Relaxed crystal structures

WMo4B3 (I4/mcm), relaxed in PBE:
{"group": "I4/mcm", "cell": {"a": 5.907, "c": 10.918}, "sites": [["Mo", "16l", 0.1678, 0.6678, 0.1453], ["W", "4c", 0, 0, 0], ["B", "4a", 0, 0, 0.25], ["B", "8h", 0.3824, 0.8824, 0]]}

Mo5B3 (I4/mcm), relaxed in PBE:
{"group": "I4/mcm", "cell": {"a": 5.893, "c": 10.918}, "sites": [["Mo", "16l", 0.1684, 0.6684, 0.1456], ["Mo", "4c", 0, 0, 0], ["B", "4a", 0, 0, 0.25], ["B", "8h", 0.3831, 0.8831, 0]]}

MoB (P-6m2), relaxed in PBE:
{"group": "P-6m2", "cell": {"a": 2.97, "c": 2.99}, "sites": [["Mo", "1a", 0, 0, 0], ["B", "1d", "1/3", "2/3", 0.5]]}

Mo4CoB3 (I4/mcm), relaxed in PBE:
{"group": "I4/mcm", "cell": {"a": 5.493, "c": 11.739}, "sites": [["Mo", "16l", 0.1748, 0.6748, 0.148], ["Co", "4c", 0, 0, 0], ["B", "4a", 0, 0, 0.25], ["B", "8h", 0.3793, 0.8793, 0]]}

Mo5CoB4 (P4/m), relaxed in PBE:
{"group": "P4/m", "cell": {"a": 5.872, "c": 3.17}, "sites": [["Co", "1a", 0, 0, 0], ["Mo", "1c", 0.5, 0.5, 0], ["Mo", "4k", 0.1715, 0.681, 0.5], ["B", "4j", 0.3842, 0.892, 0]]}
